Relaxed structures: amorphous Ti75Si15Al10 oxide

A learned potential made each cell by melting and quenching, and DFT then relaxed it at 0 K.

A cell of the glass, with its volume free (Al4O66Si5Ti25), relaxed in r2SCAN+rVV10:
100
Lattice="10.5856 0 0 0 10.5856 0 0 0 10.5856" pbc="T T T"
O 7.56 9.924 0.019
Ti 0.417 1.39 0.132
O 0.352 8.118 0.144
Si 5.218 5.278 0.155
O 6.209 3.999 0.322
O 0.322 5.373 0.346
O 5.226 0.66 0.386
O 3.261 9.392 0.46
O 9.243 3.012 0.568
O 8.447 7.311 0.557
O 9.87 0.399 1.248
O 5.773 8.17 1.154
O 0.973 2.774 1.426
Ti 7.504 3.422 1.434
Al 10.335 4.181 1.486
O 4.89 5.821 1.658
Ti 8.171 10.551 1.671
O 7.289 1.621 1.809
Ti 10.503 8.64 1.908
O 8.739 4.878 1.989
Si 3.006 9.466 2.047
Al 5.45 0.774 2.212
O 1.414 9.6 2.249
Ti 5.264 7.311 2.614
O 3.715 0.217 2.731
O 0.152 7.153 2.747
O 8.895 9.189 2.761
O 6.51 10.027 2.824
Si 1.651 3.069 2.891
O 3.147 3.72 2.854
O 6.733 4.135 2.991
O 3.621 8.241 2.986
O 0.592 4.34 3.147
O 7.018 7.274 3.42
O 5.463 1.943 3.533
Ti 7.877 5.64 3.489
O 1.596 1.79 3.827
Al 0.521 5.982 4.026
O 2.31 6.191 4.043
Al 2.788 0.633 4.305
Ti 3.498 4.774 4.295
Ti 7.479 9.299 4.285
O 9.409 5.607 4.481
O 4.78 6.238 4.528
Ti 6.368 3.003 4.569
O 8.203 0.286 4.745
O 2.12 9.636 4.74
O 8.33 2.84 4.927
Ti 2.557 7.968 4.948
O 7.16 5.06 5.184
O 4.909 3.853 5.403
O 0.73 7.227 5.51
O 3.778 1.08 5.648
O 2.47 4.01 5.554
O 6.224 9.233 5.584
Ti 8.923 4.343 6.015
O 8.609 8.484 6.03
Ti 5.609 5.575 6.132
Ti 8.277 1.333 6.232
O 6.379 1.9 6.222
O 0.095 4.044 6.195
O 3.593 8.165 6.406
O 9.905 0.789 6.775
Si 1.512 3.574 6.788
Ti 10.093 7.647 6.819
Ti 4.673 1.896 6.898
O 8.886 5.982 7.014
O 1.672 2.001 7.141
O 6.175 7.105 7.057
Ti 7.105 8.88 7.182
O 8.624 3.045 7.401
O 0.47 9.16 7.426
O 4.098 5.805 7.499
O 6.531 4.642 7.558
O 7.462 0.04 7.727
Ti 0.718 0.591 7.867
O 4.11 3.256 7.97
Ti 4.307 7.726 8.002
O 1.861 4.485 8.114
Ti 7.47 5.943 8.284
Si 3.445 4.626 8.447
O 4.875 0.829 8.456
O 0.204 7.029 8.525
O 2.519 10.132 8.478
O 8.056 7.821 8.644
O 5.685 8.928 8.792
O 2.877 7.629 9.043
O 10.471 2.154 9.101
Ti 1.286 8.649 9.109
Ti 8.839 3.101 9.212
Ti 6.465 0.484 9.397
O 8.672 5.019 9.444
O 7.417 1.996 9.55
O 0.386 10.407 9.605
O 6.063 6.359 9.808
Ti 3.541 0.256 9.878
O 3.83 4.922 9.993
Ti 9.913 6.539 10.127
Ti 7.018 8.072 10.356
O 2.309 1.358 10.459

A cell of the glass, with its volume free (Al4O68Si5Ti26), relaxed in r2SCAN+rVV10:
103
Lattice="10.6309 0 0 0 10.6309 0 0 0 10.6309" pbc="T T T"
Ti 0.801 3.63 0.075
O 5.411 3.877 0.129
O 6.814 6.905 0.127
O 4.738 8.614 0.107
O 2.801 3.248 0.179
Ti 3.843 4.772 0.176
Ti 0.089 6.969 0.222
O 9.227 0.899 0.258
O 2.067 7.347 0.733
Ti 0.143 0.106 0.818
Si 6.2 8.265 0.785
O 7.228 9.516 0.82
O 4.649 1.635 0.947
O 0.931 1.882 1.128
O 9.317 5.941 1.117
O 7.723 4.028 1.17
Ti 2.883 1.58 1.507
Ti 6.25 2.757 1.638
O 1.977 10.423 1.626
O 3.511 5.437 1.858
O 0.423 4.249 1.981
O 0.276 7.73 2.116
Ti 9.147 4.338 2.311
O 5.866 7.893 2.334
O 9.867 10.402 2.41
O 7.217 1.498 2.541
Ti 2.24 6.787 2.596
O 5.384 3.694 2.839
O 2.71 2.924 2.923
O 3.694 0.702 3.04
O 9.521 2.641 3.134
O 3.034 8.293 3.1
Ti 8.487 0.457 3.322
Ti 0.713 2.932 3.405
Al 3.827 4.353 3.367
Ti 2.406 9.942 3.462
Si 10.621 7.919 3.694
O 7.418 9.613 3.671
O 8.539 5.182 3.784
Si 6.391 8.4 3.755
O 0.917 6.618 4.038
O 3.081 5.744 4.196
O 1.3 1.223 4.305
O 9.167 7.696 4.312
O 0.709 9.26 4.319
O 6.752 6.985 4.591
Ti 3.527 1.664 4.682
O 0.835 4.054 4.718
Si 8.292 6.402 4.788
O 5.186 8.753 4.791
O 3.935 3.497 5.007
O 9.265 0.546 5.066
O 3.166 10.383 5.144
O 5.253 1.274 5.243
Al 1.622 5.566 5.337
Ti 0.298 0.269 5.566
Al 4.973 10.234 5.721
Ti 5.077 7.15 6.096
O 8.502 6.074 6.326
O 3.354 7.532 6.436
O 6.851 10.319 6.385
O 6.52 3.454 6.501
O 0.742 6.769 6.484
O 5.122 5.432 6.741
Ti 6.887 1.682 6.781
O 2.936 1.951 6.759
Ti 3.596 3.713 6.788
O 2.331 4.841 6.83
O 0.323 1.447 7.018
O 0.953 9.602 7.061
O 6.175 7.8 7.294
O 4.342 9.938 7.3
Ti 1.872 8.046 7.385
O 10.157 4.546 7.507
O 9.112 8.298 7.516
O 8.436 2.099 7.608
Ti 9.847 6.393 7.586
Si 6.063 4.463 7.682
Ti 7.424 9.165 7.662
O 5.777 1.478 8.138
Ti 1.836 1.262 8.229
Ti 9.987 2.929 8.154
O 4.717 3.711 8.41
O 8.671 10.309 8.708
O 7.122 4.9 8.782
O 0.639 7.586 8.792
Ti 10.306 9.347 8.78
O 1.29 2.782 8.898
O 2.955 8.667 8.933
Ti 4.433 9.902 8.994
O 6.33 9.757 9.09
O 0.797 0.147 9.414
O 3.524 0.912 9.37
O 9.263 6.38 9.423
O 3.883 6.091 9.632
Ti 5.028 2.227 9.706
O 9.759 3.418 9.938
Ti 7.699 0.22 10.267
Al 3.353 7.608 10.256
O 6.717 1.766 10.397
O 0.985 5.375 10.352
Ti 7.928 5.518 10.403
O 10.191 8.918 10.576

A cell of the glass, with its volume free (Al2O67Si6Ti26), relaxed in r2SCAN+rVV10:
101
Lattice="10.6445 0 0 0 10.6445 0 0 0 10.6445" pbc="T T T"
Ti 8.897 3.176 0.018
O 1.472 8.524 0.129
Ti 5.11 9.89 0.091
O 8.293 1.423 0.219
Ti 2.57 2.711 0.193
Ti 1.929 5.769 0.241
O 3.622 6.458 0.181
O 9.613 7.839 0.597
O 4.284 2.596 0.657
Ti 7.62 8.028 0.699
O 3.453 10.344 0.707
O 7.641 4.222 0.925
Ti 1.663 10.177 0.878
O 5.614 8.174 1.034
O 1.995 4.19 1.335
O 1.6 1.589 1.445
Si 4.541 7.008 1.377
O 9.973 3.152 1.491
O 5.964 0.724 1.558
O 0.916 6.359 1.757
Ti 7.933 0.433 1.861
Si 5.06 2.035 1.993
O 9.927 0.246 2.229
O 5.275 5.782 2.222
O 8.048 6.653 2.281
Al 9.902 6.945 2.326
O 7.689 9.28 2.269
Ti 6.932 4.845 2.423
Ti 0.129 1.867 2.519
O 3.541 7.532 2.55
O 5.95 3.191 2.712
O 1.51 9.597 2.677
Ti 1.436 4.914 3.022
O 3.915 1.634 3.074
O 7.973 1.634 3.163
O 9.796 8.251 3.571
O 2.961 5.226 3.726
O 10.398 5.722 3.727
Ti 2.83 8.778 3.816
O 0.888 3.3 3.87
Al 4.409 6.385 3.948
O 5.809 7.665 3.851
Ti 7.414 8.24 3.893
Ti 0.047 9.789 4.066
O 4.206 9.816 4.086
O 7.545 4.428 4.16
O 0.242 1.053 4.346
Ti 7.186 2.558 4.618
Ti 4.165 0.869 4.696
O 7.472 9.75 4.948
O 3.247 7.362 5.016
O 5.724 1.621 5.068
O 1.523 9.276 5.08
O 8.014 6.93 5.166
O 5.261 5.672 5.346
Ti 9.74 6.327 5.34
Ti 1.018 2.321 5.449
O 2.633 1.441 5.536
O 8.287 1.657 5.733
Ti 6.915 5.451 5.93
O 9.953 9.802 5.895
O 9.094 4.892 6.326
O 0.193 7.311 6.273
Ti 8.333 10.585 6.294
O 6.61 3.67 6.563
O 10.474 2.51 6.812
Ti 3.669 7.202 6.787
O 4.157 0.1 6.897
O 5.214 8.103 6.899
O 2.298 3.171 7.039
Ti 0.775 8.935 7.051
O 1.324 0.22 7.52
O 2.432 8.3 7.478
Ti 3.111 1.504 7.585
O 3.347 5.572 7.558
O 7.117 6.209 7.583
O 7.052 10.087 7.625
O 0.708 4.981 7.659
Ti 9.878 4.004 7.753
Ti 5.24 9.632 7.854
O 4.617 2.495 7.951
Si 6.062 3.195 8.041
Si 2.238 4.509 7.965
O 9.18 0.437 8.23
O 7.267 2.26 8.625
O 10.469 8.601 8.645
Ti 0.21 1.019 8.779
Si 7.228 5.542 9.045
O 6.002 4.461 9.082
Ti 7.538 0.523 9.206
O 8.635 4.658 9.169
O 2.331 1.665 9.322
O 5.617 0.422 9.41
O 10.277 2.816 9.359
O 4.577 8.841 9.377
O 2.351 4.259 9.589
O 0.596 6.34 9.803
Si 0.152 7.893 10.054
O 7.21 6.693 10.17
O 0.365 0.16 10.311
O 7.441 9.626 10.453

A cell of the glass, with its volume free (Al4O68Si5Ti26), relaxed in r2SCAN+rVV10:
103
Lattice="10.5522 0 0 0 10.5522 0 0 0 10.5522" pbc="T T T"
O 2.426 0.559 0.069
Ti 2.158 2.41 0.199
Ti 3.132 5.63 0.208
O 0.868 8.684 0.153
O 4.846 9.675 0.216
O 9.04 2.875 0.361
O 6.272 7.393 0.447
O 6.908 1.06 0.746
O 4.137 2.521 0.713
O 7.76 5.381 0.657
Ti 5.166 0.894 0.771
Al 7.995 7.158 0.812
Ti 8.749 0.952 0.942
O 3.62 7.527 0.853
Si 5.043 8.277 1.03
O 4.815 5.034 1.054
O 0.086 0.664 1.337
Ti 1.818 8.034 1.556
O 1.223 2.849 1.749
Ti 8.517 4.032 1.723
O 1.883 5.968 1.669
O 8.361 9.913 1.911
O 6.78 3.271 2.047
Ti 4.877 3.505 2.16
O 10.096 4.957 2.226
O 8.666 7.324 2.421
O 2.446 9.425 2.39
O 4.992 1.399 2.641
O 5.393 8.58 2.576
O 8.954 1.994 2.79
Ti 1.525 4.447 2.805
O 0.397 7.916 2.858
Ti 0.399 1.585 3.032
O 3.26 3.94 2.952
Ti 9.305 9.077 3.097
Al 10.045 6.388 3.277
O 2.191 1.054 3.635
O 8.171 4.283 3.714
O 0.05 10.393 3.74
Ti 7.248 2.374 3.844
O 4.865 6.163 3.913
Ti 3.947 1.046 4.164
O 0.712 3.201 4.16
O 5.662 3.376 4.234
Ti 4.679 8.061 4.162
Ti 1.79 9.605 4.209
O 1.066 5.709 4.323
O 2.801 7.817 4.441
O 4.027 9.88 4.448
O 6.834 0.7 4.556
O 8.508 9.044 4.763
O 9.135 6.407 4.87
Ti 5.058 4.955 5.158
Ti 8.398 4.651 5.434
O 5.975 8.222 5.445
O 0.442 8.268 5.359
O 8.187 2.667 5.579
O 3.44 4.086 5.557
Al 1.716 7.012 5.557
Ti 1.072 4.19 5.812
Ti 7.028 9.916 5.802
O 4.017 1.615 5.883
O 1.837 10.355 5.899
O 6.818 5.391 6.006
Ti 9.375 7.807 6.011
O 9.989 4.49 6.383
Si 3.323 2.846 6.625
O 4.576 6.129 6.654
O 1.942 5.726 6.77
O 1.718 2.819 6.861
O 8.284 0.313 7.009
O 5.707 10.287 6.985
Si 8.069 1.941 7.083
O 2.37 8.109 7.082
O 7.846 8.322 7.121
Ti 6.159 7.081 7.193
O 6.521 2.315 7.393
Si 2 9.702 7.356
O 10.143 7.202 7.632
Ti 3.233 6.651 7.942
O 4.116 3.167 7.999
O 9.022 2.662 8.102
O 4.839 8.03 8.169
O 3.267 10.278 8.172
O 0.699 9.888 8.317
Si 5.506 2.586 8.599
O 6.859 6.192 8.592
Ti 4.99 9.903 8.563
Ti 8.488 9.305 8.806
O 5.192 1.182 9.349
O 4.349 5.834 9.298
Ti 0.023 6.737 9.288
O 6.912 9.54 9.258
Al 9.949 3.259 9.403
O 1.961 6.625 9.392
O 10.21 5.026 9.461
O 0.735 2.1 9.623
O 6.166 3.663 9.602
O 9.28 0.121 9.875
O 8.982 7.761 9.995
Ti 6.085 5.396 10.06
Ti 0.782 10.531 10.127
O 2.422 4.121 10.187

A cell of the glass, with its volume free (Al4O68Si5Ti26), relaxed in r2SCAN+rVV10:
103
Lattice="10.6693 0 0 0 10.6693 0 0 0 10.6693" pbc="T T T"
O 3.258 5.409 0.049
O 6.602 9.34 0.253
O 4.084 7.892 0.395
O 9.794 8.188 0.51
Al 8.372 9.298 0.548
Al 1.722 3.143 0.697
O 8.162 3.346 0.683
O 8.938 5.766 0.799
Ti 2.55 6.893 0.81
Ti 4.82 9.408 0.795
Ti 9.276 1.959 0.904
O 3.535 2.928 0.883
O 9.053 0.153 1.043
O 1.726 8.855 0.97
O 0.306 2.17 1.138
O 5.794 4.257 1.164
O 3.615 10.654 1.431
Si 9.856 6.862 1.515
Ti 7.555 4.782 1.568
O 0.743 6.447 1.83
O 6.668 6.618 1.983
Ti 3.944 1.758 2.15
O 8.01 9.119 2.348
Ti 1.879 10.113 2.4
O 1.701 3.863 2.483
O 3.053 6.636 2.588
O 5.711 1.194 2.662
O 2.126 1.302 2.682
O 5.411 9.228 2.717
O 8.788 1.723 2.919
O 0.146 10.064 2.867
O 9.205 7.144 2.997
Ti 9.049 10.505 3.06
Ti 6.855 7.77 3.197
O 8.105 4.293 3.276
Ti 1.535 5.509 3.377
Si 5.705 10.562 3.639
O 3.814 2.676 3.792
O 2.749 9.307 3.825
Ti 1.69 2.698 4.046
O 10.579 5.166 3.986
Al 3.377 7.653 4.024
O 5.068 7.316 4.324
Ti 8.636 2.954 4.376
O 7.105 10.187 4.387
Ti 9.231 6.209 4.626
O 7.382 6.775 4.735
O 4.687 0.325 4.85
O 10.557 2.425 4.768
O 5.695 4.342 4.754
O 2.121 6.734 4.878
Ti 5.197 2.596 5.028
O 2.128 4.227 4.968
O 9.472 10.643 4.954
O 1.961 1.206 5.234
O 7.206 2.093 5.171
Ti 5.743 5.975 5.431
Ti 3.042 10.336 5.723
O 8.74 4.568 5.789
O 10.022 7.25 5.795
Ti 0.239 0.819 5.96
Ti 7.893 0.039 6.06
O 1.098 9.697 6.169
Ti 2.535 5.474 6.355
O 3.648 8.766 6.396
O 4.249 2.7 6.493
O 4.221 5.911 6.518
Al 0.637 8.032 6.722
O 8.175 9.065 6.822
O 9.155 1.177 6.994
O 6.674 5.996 7.127
O 3.433 0.376 7.433
O 1.554 6.643 7.382
Ti 8.405 5.049 7.482
O 6.821 0.551 7.586
O 0.917 1.504 7.573
O 2.219 4.182 7.831
Ti 3.174 2.514 8.073
O 7.661 3.545 8.141
O 10.354 8.357 8.244
Si 8.746 8.515 8.234
Ti 3.87 9.324 8.179
O 9.999 5.187 8.256
O 5.612 8.303 8.348
Ti 8.145 1.871 8.461
Si 6.333 6.863 8.506
O 7.991 7.126 8.72
O 2.359 8.873 8.887
Ti 1 5.341 8.961
O 4.446 3.084 9.104
Si 0.595 1.369 9.162
Ti 6.49 10.439 9.306
O 8.367 9.624 9.356
O 9.759 1.987 9.486
O 5.741 5.799 9.543
O 1.951 2.091 9.715
O 4.692 10.359 9.684
O 0.49 10.54 9.743
O 7.165 1.285 9.95
O 1.236 6.907 10.017
Ti 0.823 8.785 10.001
O 0.912 4.337 10.362
Ti 4.762 4.442 10.424

A cell of the glass, with its volume free (Al2O65Si5Ti26), relaxed in r2SCAN+rVV10:
98
Lattice="10.302 0 0 0 10.302 0 0 0 10.302" pbc="T T T"
Ti 4.081 10.043 0.077
O 7.522 2.509 0.241
O 0.683 5.797 0.179
O 2.88 1.497 0.401
O 10.206 2.72 0.41
O 8.121 8.097 0.408
O 2.119 3.822 0.502
O 5.373 1.051 0.718
Ti 9.389 9.362 0.735
O 5.068 3.919 0.834
Ti 6.592 7.26 0.831
O 7.443 5.558 1.215
O 2.858 9.317 1.224
O 7.744 0.245 1.36
Ti 1.413 2.106 1.47
O 2.391 6.827 1.472
O 5.394 8.913 1.522
O 4.887 6.504 1.572
O 10.16 0.816 1.749
Ti 8.59 2.09 1.712
Ti 1.443 5.21 1.875
Si 4.829 4.967 2.072
Ti 3.716 8.01 2.233
O 9.932 6.13 2.316
Ti 6.021 0.517 2.395
O 8.759 3.751 2.364
O 10.104 8.758 2.497
O 3.352 4.814 2.682
O 1.252 3.5 2.758
O 7.174 7.285 2.798
Ti 8.266 5.437 2.923
O 6.868 2.034 2.983
O 1.885 1.009 3.073
O 5.974 4.746 3.184
O 4.491 0.486 3.439
Ti 0.357 10.272 3.535
O 2.35 8.228 3.559
Ti 0.401 7.254 3.669
O 1.482 5.783 3.83
O 4.782 7.966 3.922
Si 6.416 8.141 3.949
O 6.884 9.722 3.932
O 9.294 0.889 4.231
O 4.181 3.033 4.216
Ti 2.507 4.15 4.343
Ti 3.27 1.33 4.489
Ti 6.117 3.402 4.499
O 7.842 4.389 4.618
O 9.196 6.419 4.616
O 0.149 8.788 4.92
Al 7.783 0.502 5.076
O 1.818 2.584 5.16
Ti 3.302 8.594 5.213
O 6.913 7.569 5.345
O 2.5 10.192 5.371
O 6.766 1.887 5.561
Si 8.825 5.184 5.66
O 10.131 4.343 5.925
O 2.828 4.913 5.924
O 5.691 4.123 6.162
O 2.047 7.707 6.221
O 4.273 1.477 6.367
O 4.68 8.977 6.405
Si 0.615 8.483 6.511
O 8.224 9.813 6.526
Ti 0.768 2.929 6.747
Ti 7.978 7.886 6.748
O 7.874 5.74 6.871
O 9.758 7.498 7.086
O 9.659 1.974 7.196
Ti 5.868 2.47 7.219
O 4.495 6.535 7.438
O 0.579 9.802 7.392
Ti 2.772 5.559 7.641
Al 9.383 0.335 7.725
Si 3.407 1.215 7.736
Ti 6.117 5.66 7.712
O 2.006 1.934 7.792
O 6.657 7.71 7.94
O 7.036 1.424 8.116
O 1.151 4.316 8.067
Ti 4.841 8.442 8.101
O 6.348 3.907 8.453
O 1.854 6.857 8.499
O 3.459 10.069 8.476
O 4.497 2.083 8.669
O 3.662 4.529 8.825
O 8.812 4.593 9.3
O 5.823 9.615 9.316
O 8.802 0.062 9.388
Ti 0.263 4.262 9.65
O 6.262 6.028 9.576
O 3.815 8.04 9.679
Ti 7.002 0.689 9.784
Ti 3.738 3.199 10.058
Ti 7.245 4.344 10.072
Ti 1.923 7.609 10.111
O 0.543 8.77 10.162
